Relaxed structures: P6322 Ni3N(0001) on I41/amd NbBO4(110)

4 cells of Ni3N(0001) on 3 of NbBO4(110), with [2-1-10] along [1-10]; the film is strained by +3.9% and −3.8% in the plane and +0.4% along its normal. The learned potential PET-MAD placed the film on the substrate, for up to three pairs of terminations. DFT then relaxed up to 6 Å on each side of the interface, with the rest of the substrate held and the rest of the film rigid, and the same atoms of each slab alone.

The interface (24 B, 24 N, 24 Nb, 72 Ni and 96 O atoms), relaxed in r2SCAN+rVV10:
240
Lattice="-7.4594 4.6517 0 -0.6216 -9.3035 0 0 0 43.2" pbc="T T F"
O -1.902 -8.26 6.612
O -1.602 -5.699 6.602
O -4.181 -3.608 6.612
O -3.882 -1.047 6.602
O -6.461 1.044 6.612
O -6.161 3.604 6.602
B -1.761 -6.979 7.356
B -4.04 -2.328 7.356
B -6.319 2.324 7.356
Nb -5.492 -4.651 7.58
Nb -0.312 -4.651 7.58
Nb -2.591 0.001 7.58
O -2.998 -7.244 8.218
O -0.536 -6.702 8.235
O -5.278 -2.592 8.218
O -2.815 -2.051 8.235
O -7.557 2.059 8.218
O -5.095 2.601 8.235
O -4.096 -5.02 8.942
O -6.89 -4.279 8.935
O -1.71 -4.279 8.935
O -6.375 -0.368 8.942
O -1.195 -0.368 8.942
O -3.989 0.373 8.935
Nb -4.352 -6.976 9.693
B -2.901 -4.651 9.728
Nb -6.631 -2.324 9.693
Nb -1.451 -2.324 9.693
B -5.181 0.001 9.728
B -0.001 0.001 9.728
O -0.772 -8.083 10.501
O -2.745 -5.873 10.495
O -3.052 -3.432 10.501
O -5.024 -1.221 10.495
O -5.331 1.22 10.501
O -7.304 3.431 10.495
O -5.334 -5.877 11.113
O -5.647 -3.426 11.112
O -0.467 -3.426 11.112
O -7.613 -1.225 11.113
O -2.433 -1.225 11.113
O -2.746 1.226 11.112
Nb -1.761 -6.978 11.897
B -5.491 -4.652 11.897
B -0.311 -4.652 11.897
Nb -4.04 -2.326 11.897
B -2.59 0 11.897
Nb -6.32 2.326 11.897
O -6.665 -5.049 12.683
O -1.485 -5.049 12.683
O -4.317 -4.254 12.683
O -3.764 -0.397 12.683
O -6.596 0.398 12.683
O -1.416 0.398 12.683
O -3.178 -6.58 13.309
O -7.804 -2.723 13.309
O -2.624 -2.723 13.309
O -5.457 -1.928 13.309
O -0.277 -1.928 13.309
O -4.904 1.928 13.309
Nb -2.901 -4.652 14.095
B -6.631 -2.326 14.095
B -1.45 -2.326 14.095
Nb -5.18 0 14.095
Nb 0 0 14.095
B -3.73 2.326 14.095
O -4.511 -5.749 14.88
O -6.471 -3.555 14.88
O -1.291 -3.555 14.88
O -6.79 -1.097 14.88
O -1.61 -1.097 14.88
O -3.57 1.097 14.88
O -1.602 -8.207 15.507
O -1.921 -5.749 15.507
O -3.881 -3.555 15.507
O -4.2 -1.097 15.507
O -6.16 1.097 15.507
O -6.479 3.555 15.507
B -1.761 -6.978 16.293
Nb -5.491 -4.652 16.293
Nb -0.311 -4.652 16.293
B -4.04 -2.326 16.293
Nb -2.59 0 16.293
B -6.32 2.326 16.293
O -2.935 -7.375 17.078
O -0.587 -6.58 17.078
O -5.214 -2.723 17.078
O -2.867 -1.928 17.078
O -7.494 1.928 17.078
O -5.146 2.723 17.078
O -4.075 -5.049 17.704
O -6.907 -4.254 17.704
O -1.727 -4.254 17.704
O -6.354 -0.397 17.704
O -1.174 -0.397 17.704
O -4.006 0.398 17.704
B -2.901 -4.652 18.49
Nb -6.631 -2.326 18.49
Nb -1.45 -2.326 18.49
B -5.18 0 18.49
B 0 0 18.49
Nb -3.73 2.326 18.49
O -0.782 -8.078 19.272
O -2.739 -5.878 19.271
O -3.06 -3.424 19.272
O -5.019 -1.225 19.273
O -5.338 1.227 19.277
O -7.299 3.425 19.276
O -5.322 -5.882 19.918
O -5.662 -3.425 19.913
O -0.474 -3.422 19.914
O -7.595 -1.225 19.909
O -2.428 -1.225 19.915
O -2.758 1.226 19.914
Nb -1.758 -6.979 20.679
B -5.489 -4.651 20.701
Nb -4.047 -2.322 20.683
B -7.764 0.002 20.699
B -2.595 0.001 20.705
Nb -6.316 2.326 20.69
O -6.651 -5.064 21.49
O -1.468 -5.067 21.477
O -4.329 -4.236 21.483
O -3.754 -0.406 21.498
O -6.605 0.422 21.492
O -1.436 0.41 21.497
O -3.144 -6.581 22.109
O -7.82 -2.734 22.103
O -2.647 -2.734 22.1
O -5.44 -1.917 22.122
O -0.265 -1.921 22.124
O -4.915 1.936 22.155
B -4.328 -6.958 22.892
Nb -2.89 -4.654 22.858
B -6.638 -2.32 22.864
B -1.461 -2.341 22.864
Nb -5.18 0.01 22.881
Nb -0.002 -0.007 22.859
O -1.236 -3.568 23.626
O -6.413 -3.544 23.649
O -6.883 -1.1 23.647
O -4.497 -5.711 23.65
O -1.712 -1.148 23.683
O -3.471 1.145 23.7
Ni -4.829 -3.577 25.108
Ni -3.261 -1.409 25.055
Ni -1.973 1.086 25.076
Ni -1.048 -6.003 25.209
Ni -7.499 -3.713 25.184
Ni -2.322 -3.649 25.227
Ni -5.819 -1.179 25.193
Ni -7.102 1.146 25.185
Ni -5.704 3.381 25.238
Ni -3.561 -5.822 25.335
Ni -0.65 -1.266 25.291
Ni -4.62 0.96 25.252
N -4.574 -2.057 26.108
N -4.378 2.597 26.147
N -0.913 -4.423 26.157
N -0.774 0.375 26.215
Ni -6.032 -2.834 27.216
Ni -5.755 1.766 27.223
Ni -1.229 -7.441 27.292
Ni -4.969 -5.151 27.289
Ni -2.28 -5.196 27.264
Ni -3.454 -2.903 27.285
Ni -0.903 -2.869 27.295
Ni -7.136 -0.514 27.295
Ni -4.594 -0.53 27.261
Ni -2.033 -0.541 27.256
Ni -3.169 1.799 27.291
Ni -6.935 4.11 27.306
N -3.578 -4.447 28.332
N -7.29 -2.095 28.314
N -3.287 0.233 28.332
N -6.999 2.551 28.328
Ni -3.643 -5.977 29.389
Ni -1.09 -5.948 29.404
Ni -7.382 -3.643 29.37
Ni -4.838 -3.622 29.396
Ni -2.24 -3.614 29.367
Ni -5.966 -1.287 29.368
Ni -3.348 -1.327 29.371
Ni -0.795 -1.297 29.407
Ni -7.068 1.002 29.387
Ni -4.539 1.03 29.404
Ni -1.933 1.037 29.363
Ni -5.65 3.373 29.351
N -0.97 -4.389 30.435
N -4.699 -2.064 30.435
N -0.659 0.262 30.435
N -4.388 2.588 30.435
Ni -1.204 -7.488 31.494
Ni -4.934 -5.162 31.494
Ni -2.314 -5.199 31.47
Ni -6.044 -2.873 31.47
Ni -3.437 -2.851 31.52
Ni -0.893 -2.836 31.494
Ni -7.167 -0.525 31.52
Ni -4.623 -0.51 31.494
Ni -2.003 -0.547 31.47
Ni -5.733 1.779 31.47
Ni -3.126 1.801 31.52
Ni -6.856 4.127 31.52
N -3.574 -4.414 32.551
N -7.303 -2.088 32.551
N -3.263 0.238 32.551
N -6.993 2.564 32.551
Ni -3.652 -5.974 33.596
Ni -1.107 -5.939 33.621
Ni -7.381 -3.648 33.596
Ni -4.837 -3.613 33.621
Ni -2.218 -3.606 33.569
Ni -5.947 -1.28 33.569
Ni -3.341 -1.322 33.596
Ni -0.797 -1.287 33.621
Ni -7.071 1.003 33.596
Ni -4.526 1.038 33.621
Ni -1.907 1.046 33.569
Ni -5.637 3.372 33.569
N -0.966 -4.389 34.686
N -4.695 -2.063 34.686
N -0.655 0.263 34.686
N -4.384 2.589 34.686
Ni -1.196 -7.464 35.706
Ni -2.348 -5.157 35.714
Ni -4.925 -5.138 35.706
Ni -6.078 -2.831 35.714
Ni -0.885 -2.812 35.706
Ni -4.615 -0.486 35.706
Ni -2.038 -0.505 35.714
Ni -5.767 1.821 35.714
Ni -3.424 -2.86 35.762
Ni -7.153 -0.534 35.762
Ni -3.113 1.792 35.762
Ni -6.843 4.118 35.762
N -3.64 -4.376 36.608
N -7.369 -2.05 36.608
N -3.329 0.276 36.608
N -7.058 2.602 36.608

The strained slab of P6322 Ni3N(0001) alone (24 N and 72 Ni atoms), relaxed in r2SCAN+rVV10:
96
Lattice="-7.4594 4.6517 0 -0.6216 -9.3035 0 0 0 25.6" pbc="T T F"
Ni -1.067 -6.021 7.145
Ni -4.798 -3.696 7.145
Ni -2.237 -3.541 7.131
Ni -0.757 -1.368 7.144
Ni -5.967 -1.215 7.131
Ni -4.487 0.957 7.145
Ni -1.927 1.11 7.13
Ni -5.656 3.435 7.13
Ni -3.569 -5.896 7.151
Ni -7.299 -3.57 7.151
Ni -3.258 -1.243 7.151
Ni -6.988 1.083 7.151
N -0.906 -4.41 7.917
N -4.636 -2.084 7.917
N -0.596 0.243 7.919
N -4.325 2.568 7.918
Ni -2.284 -5.182 9.136
Ni -6.014 -2.856 9.136
Ni -1.973 -0.531 9.137
Ni -5.703 1.795 9.136
Ni -1.186 -7.488 9.168
Ni -4.916 -5.162 9.168
Ni -3.442 -2.828 9.182
Ni -0.875 -2.836 9.168
Ni -7.172 -0.502 9.182
Ni -4.605 -0.51 9.168
Ni -3.131 1.823 9.182
Ni -6.86 4.149 9.182
N -3.555 -4.406 10.189
N -7.285 -2.08 10.189
N -3.245 0.246 10.189
N -6.974 2.572 10.189
Ni -2.205 -3.594 11.232
Ni -5.935 -1.268 11.232
Ni -1.894 1.058 11.232
Ni -5.624 3.384 11.232
Ni -3.625 -5.954 11.263
Ni -1.079 -5.929 11.277
Ni -7.355 -3.628 11.263
Ni -4.809 -3.603 11.277
Ni -3.315 -1.302 11.263
Ni -0.768 -1.278 11.277
Ni -7.044 1.023 11.263
Ni -4.498 1.048 11.277
N -0.944 -4.373 12.309
N -4.674 -2.047 12.309
N -0.633 0.279 12.309
N -4.363 2.605 12.309
Ni -2.289 -5.183 13.344
Ni -6.019 -2.857 13.344
Ni -1.978 -0.531 13.344
Ni -5.708 1.795 13.344
Ni -1.179 -7.471 13.369
Ni -4.908 -5.146 13.369
Ni -3.412 -2.835 13.394
Ni -0.868 -2.82 13.369
Ni -7.141 -0.509 13.394
Ni -4.598 -0.494 13.369
Ni -3.101 1.817 13.394
Ni -6.831 4.143 13.394
N -3.548 -4.397 14.426
N -7.278 -2.071 14.426
N -3.238 0.254 14.426
N -6.967 2.58 14.426
Ni -2.192 -3.589 15.443
Ni -5.922 -1.263 15.443
Ni -1.881 1.062 15.443
Ni -5.611 3.388 15.443
Ni -3.626 -5.958 15.47
Ni -1.082 -5.923 15.495
Ni -7.356 -3.632 15.47
Ni -4.812 -3.597 15.495
Ni -3.315 -1.306 15.47
Ni -0.771 -1.271 15.495
Ni -7.045 1.02 15.47
Ni -4.501 1.055 15.495
N -0.94 -4.372 16.56
N -4.67 -2.046 16.56
N -0.629 0.28 16.56
N -4.359 2.605 16.56
Ni -1.17 -7.448 17.581
Ni -4.9 -5.122 17.581
Ni -2.323 -5.141 17.588
Ni -6.053 -2.815 17.588
Ni -3.398 -2.844 17.636
Ni -0.86 -2.796 17.581
Ni -7.128 -0.518 17.636
Ni -4.589 -0.47 17.581
Ni -2.012 -0.489 17.588
Ni -5.742 1.837 17.588
Ni -3.088 1.808 17.636
Ni -6.817 4.134 17.636
N -3.614 -4.359 18.482
N -7.344 -2.033 18.482
N -3.303 0.293 18.482
N -7.033 2.619 18.482

The interface (24 B, 24 N, 24 Nb, 72 Ni and 96 O atoms), relaxed in r2SCAN+rVV10:
240
Lattice="-7.4594 4.6517 0 -0.6216 -9.3035 0 0 0 43.2" pbc="T T F"
O -1.602 -5.699 6.843
O -3.882 -1.047 6.843
O -6.161 3.604 6.843
O -1.902 -8.26 6.853
O -4.181 -3.608 6.853
O -6.461 1.044 6.853
B -1.761 -6.979 7.597
B -4.04 -2.328 7.597
B -6.319 2.324 7.597
Nb -5.492 -4.651 7.821
Nb -0.312 -4.651 7.821
Nb -2.591 0.001 7.821
O -2.998 -7.244 8.459
O -0.536 -6.702 8.476
O -5.278 -2.592 8.459
O -2.815 -2.051 8.476
O -7.557 2.059 8.459
O -5.095 2.601 8.476
O -4.096 -5.02 9.183
O -6.89 -4.279 9.177
O -1.71 -4.279 9.177
O -6.375 -0.368 9.183
O -1.195 -0.368 9.183
O -3.989 0.373 9.177
Nb -4.352 -6.976 9.934
Nb -6.631 -2.324 9.934
Nb -1.451 -2.324 9.934
B -2.901 -4.651 9.969
B -5.181 0.001 9.969
B -0.001 0.001 9.969
O -0.772 -8.083 10.742
O -2.745 -5.873 10.736
O -3.052 -3.432 10.742
O -5.024 -1.221 10.736
O -5.331 1.22 10.742
O -7.304 3.431 10.736
O -5.334 -5.877 11.354
O -5.647 -3.426 11.353
O -0.467 -3.426 11.353
O -7.613 -1.225 11.354
O -2.433 -1.225 11.354
O -2.746 1.226 11.353
Nb -1.761 -6.978 12.138
B -5.491 -4.652 12.138
B -0.311 -4.652 12.138
Nb -4.04 -2.326 12.138
B -2.59 0 12.138
Nb -6.32 2.326 12.138
O -6.665 -5.049 12.924
O -1.485 -5.049 12.924
O -4.317 -4.254 12.924
O -3.764 -0.397 12.924
O -6.596 0.398 12.924
O -1.416 0.398 12.924
O -3.178 -6.58 13.55
O -7.804 -2.723 13.55
O -2.624 -2.723 13.55
O -5.457 -1.928 13.55
O -0.277 -1.928 13.55
O -4.904 1.928 13.55
Nb -2.901 -4.652 14.336
B -6.631 -2.326 14.336
B -1.45 -2.326 14.336
Nb -5.18 0 14.336
Nb 0 0 14.336
B -3.73 2.326 14.336
O -4.511 -5.749 15.122
O -6.471 -3.555 15.122
O -1.291 -3.555 15.122
O -6.79 -1.097 15.122
O -1.61 -1.097 15.122
O -3.57 1.097 15.122
O -1.602 -8.207 15.748
O -1.921 -5.749 15.748
O -3.881 -3.555 15.748
O -4.2 -1.097 15.748
O -6.16 1.097 15.748
O -6.479 3.555 15.748
B -1.761 -6.978 16.534
Nb -5.491 -4.652 16.534
Nb -0.311 -4.652 16.534
B -4.04 -2.326 16.534
Nb -2.59 0 16.534
B -6.32 2.326 16.534
O -2.935 -7.375 17.32
O -0.587 -6.58 17.32
O -5.214 -2.723 17.32
O -2.867 -1.928 17.32
O -7.494 1.928 17.32
O -5.146 2.723 17.32
O -4.075 -5.049 17.946
O -6.907 -4.254 17.946
O -1.727 -4.254 17.946
O -6.354 -0.397 17.946
O -1.174 -0.397 17.946
O -4.006 0.398 17.946
B -2.901 -4.652 18.732
Nb -6.631 -2.326 18.732
Nb -1.45 -2.326 18.732
B -5.18 0 18.732
B 0 0 18.732
Nb -3.73 2.326 18.732
O -0.779 -8.075 19.511
O -2.741 -5.881 19.51
O -3.063 -3.431 19.511
O -5.025 -1.233 19.519
O -5.344 1.227 19.511
O -7.294 3.428 19.515
O -0.481 -3.433 20.145
O -2.412 -1.243 20.148
O -2.759 1.217 20.147
O -5.33 -5.884 20.162
O -5.66 -3.436 20.177
O -7.608 -1.232 20.163
Nb -1.766 -6.97 20.934
B -0.33 -4.659 20.948
Nb -4.033 -2.366 20.934
B -2.574 -0.013 20.927
Nb -6.329 2.323 20.902
B -5.459 -4.661 20.966
O -4.307 -4.267 21.743
O -3.751 -0.441 21.704
O -6.589 0.414 21.701
O -1.395 0.401 21.693
O -6.646 -5.082 21.766
O -1.466 -5.053 21.754
O -3.172 -6.567 22.298
O -0.288 -1.935 22.308
O -4.941 1.916 22.348
O -7.828 -2.758 22.377
O -2.664 -2.749 22.36
O -5.409 -1.963 22.406
B -6.654 -2.323 23.142
B -1.499 -2.289 23.094
Nb -5.175 0.009 23.056
B -3.707 2.3 23.08
Nb -7.441 4.592 23.109
Nb -2.872 -4.698 23.258
O -3.443 1.038 23.736
O -6.781 -1.032 23.809
O -1.69 -0.99 23.782
O -4.535 -5.809 23.86
O -1.307 -3.439 23.933
O -6.566 -3.494 24.014
N -1.835 -5.939 24.811
N -3.766 -3.725 25.046
N -7.005 3.349 24.962
N -5.258 0.548 25.137
Ni -7.641 -0.864 25.43
Ni -5.419 -3.143 25.489
Ni -3.451 0.629 25.538
Ni -0.607 -3.126 25.611
Ni -1.229 -0.68 25.608
Ni -4.611 -5.56 25.689
Ni -5.787 2.155 25.831
Ni -1.501 -7.381 25.979
Ni -2.421 -4.737 26.087
Ni -3.317 -2.302 26.113
Ni -7.073 -4.823 26.232
Ni -5.374 -0.825 26.233
N -2.754 -0.661 26.673
N -7.502 -3.255 27.025
N -7.129 1.541 27.109
N -3.74 -5.458 27.225
Ni -7.275 -1.595 27.8
Ni -5.048 -6.384 28.036
Ni -3.258 0.557 27.994
Ni -1.313 -8.714 28.068
Ni -2.431 -6.331 28.124
Ni -0.963 -4.01 28.051
Ni -6.109 -3.805 28.145
Ni -2.068 -1.666 28.111
Ni -5.86 0.655 28.078
Ni -6.912 2.988 28.145
Ni -3.491 -3.933 28.158
Ni -4.693 -1.647 28.277
N -1.005 -5.563 29.112
N -4.45 1.412 29.124
N -4.774 -3.196 29.235
N -0.75 -0.896 29.197
Ni -1.154 -7.113 30.138
Ni -3.73 -7.127 30.186
Ni -7.465 -4.791 30.219
Ni -4.93 -4.805 30.194
Ni -2.285 -4.806 30.233
Ni -0.881 -2.473 30.196
Ni -7.15 -0.148 30.187
Ni -4.597 -0.118 30.196
Ni -2.018 -0.102 30.233
Ni -5.712 2.188 30.245
Ni -3.387 -2.476 30.259
Ni -6.051 -2.408 30.277
N -3.657 -5.578 31.273
N -7.386 -3.252 31.273
N -3.346 -0.926 31.273
N -7.075 1.4 31.273
Ni -1.289 -8.649 32.324
Ni -5.018 -6.324 32.324
Ni -3.518 -4.014 32.297
Ni -0.978 -3.998 32.324
Ni -7.248 -1.688 32.297
Ni -4.708 -1.672 32.324
Ni -3.207 0.638 32.297
Ni -6.937 2.963 32.297
Ni -2.396 -6.359 32.354
Ni -6.126 -4.034 32.354
Ni -2.085 -1.708 32.354
Ni -5.815 0.618 32.354
N -1.046 -5.55 33.381
N -4.776 -3.224 33.381
N -0.735 -0.898 33.381
N -4.465 1.427 33.381
Ni -3.728 -7.122 34.416
Ni -1.163 -7.12 34.391
Ni -7.457 -4.796 34.416
Ni -4.892 -4.794 34.391
Ni -3.417 -2.47 34.416
Ni -0.852 -2.468 34.391
Ni -7.146 -0.144 34.416
Ni -4.582 -0.142 34.391
Ni -2.315 -4.786 34.45
Ni -6.045 -2.46 34.45
Ni -2.004 -0.134 34.45
Ni -5.734 2.192 34.45
N -3.687 -5.559 35.623
N -7.417 -3.233 35.623
N -3.377 -0.907 35.623
N -7.106 1.419 35.623
Ni -1.347 -8.71 36.422
Ni -5.077 -6.384 36.422
Ni -1.036 -4.058 36.422
Ni -3.538 -3.945 36.428
Ni -4.766 -1.733 36.422
Ni -7.267 -1.619 36.428
Ni -3.227 0.707 36.428
Ni -6.957 3.033 36.428
Ni -2.366 -6.418 36.461
Ni -6.096 -4.092 36.461
Ni -2.055 -1.766 36.461
Ni -5.785 0.56 36.461

The strained slab of P6322 Ni3N(0001) alone (24 N and 72 Ni atoms), relaxed in r2SCAN+rVV10:
96
Lattice="-7.4594 4.6517 0 -0.6216 -9.3035 0 0 0 25.6" pbc="T T F"
N -0.911 -5.907 7.166
N -4.641 -3.581 7.166
N -0.6 -1.255 7.166
N -4.33 1.071 7.166
Ni -1.125 -7.417 8
Ni -4.855 -5.09 8
Ni -2.218 -5.131 8.018
Ni -5.947 -2.805 8.018
Ni -3.361 -2.803 8.035
Ni -0.814 -2.765 8
Ni -7.091 -0.477 8.035
Ni -1.907 -0.479 8.018
Ni -4.544 -0.439 8
Ni -5.637 1.847 8.018
Ni -3.05 1.849 8.035
Ni -6.78 4.174 8.035
N -3.583 -5.896 9.063
N -7.312 -3.57 9.063
N -3.272 -1.244 9.063
N -7.002 1.082 9.063
Ni -3.435 -4.347 10.116
Ni -0.901 -4.312 10.131
Ni -7.165 -2.021 10.116
Ni -4.631 -1.986 10.131
Ni -3.124 0.305 10.116
Ni -0.591 0.34 10.131
Ni -6.854 2.631 10.116
Ni -4.32 2.666 10.131
Ni -2.322 -6.689 10.154
Ni -6.052 -4.363 10.154
Ni -2.012 -2.037 10.154
Ni -5.741 0.288 10.154
N -0.974 -5.869 11.178
N -4.703 -3.543 11.178
N -0.663 -1.218 11.178
N -4.392 1.108 11.178
Ni -1.11 -7.43 12.22
Ni -4.84 -5.104 12.22
Ni -3.346 -2.798 12.234
Ni -0.8 -2.778 12.22
Ni -7.075 -0.472 12.234
Ni -4.529 -0.452 12.22
Ni -3.035 1.853 12.234
Ni -6.764 4.179 12.234
Ni -2.24 -5.096 12.255
Ni -5.969 -2.77 12.255
Ni -1.929 -0.444 12.255
Ni -5.659 1.882 12.255
N -3.583 -5.904 13.292
N -7.313 -3.578 13.292
N -3.272 -1.252 13.292
N -7.002 1.074 13.292
Ni -3.445 -4.34 14.316
Ni -0.904 -4.323 14.343
Ni -7.174 -2.014 14.316
Ni -4.634 -1.997 14.343
Ni -3.134 0.312 14.316
Ni -0.594 0.329 14.343
Ni -6.863 2.638 14.316
Ni -4.323 2.654 14.343
Ni -2.323 -6.685 14.373
Ni -6.052 -4.359 14.373
Ni -2.012 -2.033 14.373
Ni -5.741 0.293 14.373
N -0.973 -5.876 15.4
N -4.702 -3.55 15.4
N -0.662 -1.224 15.4
N -4.392 1.102 15.4
Ni -1.089 -7.445 16.41
Ni -4.819 -5.119 16.41
Ni -3.343 -2.796 16.435
Ni -0.779 -2.793 16.41
Ni -7.073 -0.47 16.435
Ni -4.508 -0.468 16.41
Ni -3.033 1.856 16.435
Ni -6.762 4.182 16.435
Ni -2.242 -5.112 16.469
Ni -5.971 -2.786 16.469
Ni -1.931 -0.46 16.469
Ni -5.66 1.866 16.469
N -3.614 -5.885 17.642
N -7.344 -3.559 17.642
N -3.303 -1.233 17.642
N -7.033 1.093 17.642
Ni -0.963 -4.384 18.441
Ni -3.464 -4.271 18.447
Ni -4.693 -2.058 18.441
Ni -7.194 -1.945 18.447
Ni -0.652 0.268 18.441
Ni -3.153 0.381 18.447
Ni -4.382 2.594 18.441
Ni -6.883 2.707 18.447
Ni -2.293 -6.744 18.48
Ni -6.022 -4.418 18.48
Ni -1.982 -2.092 18.48
Ni -5.712 0.234 18.48
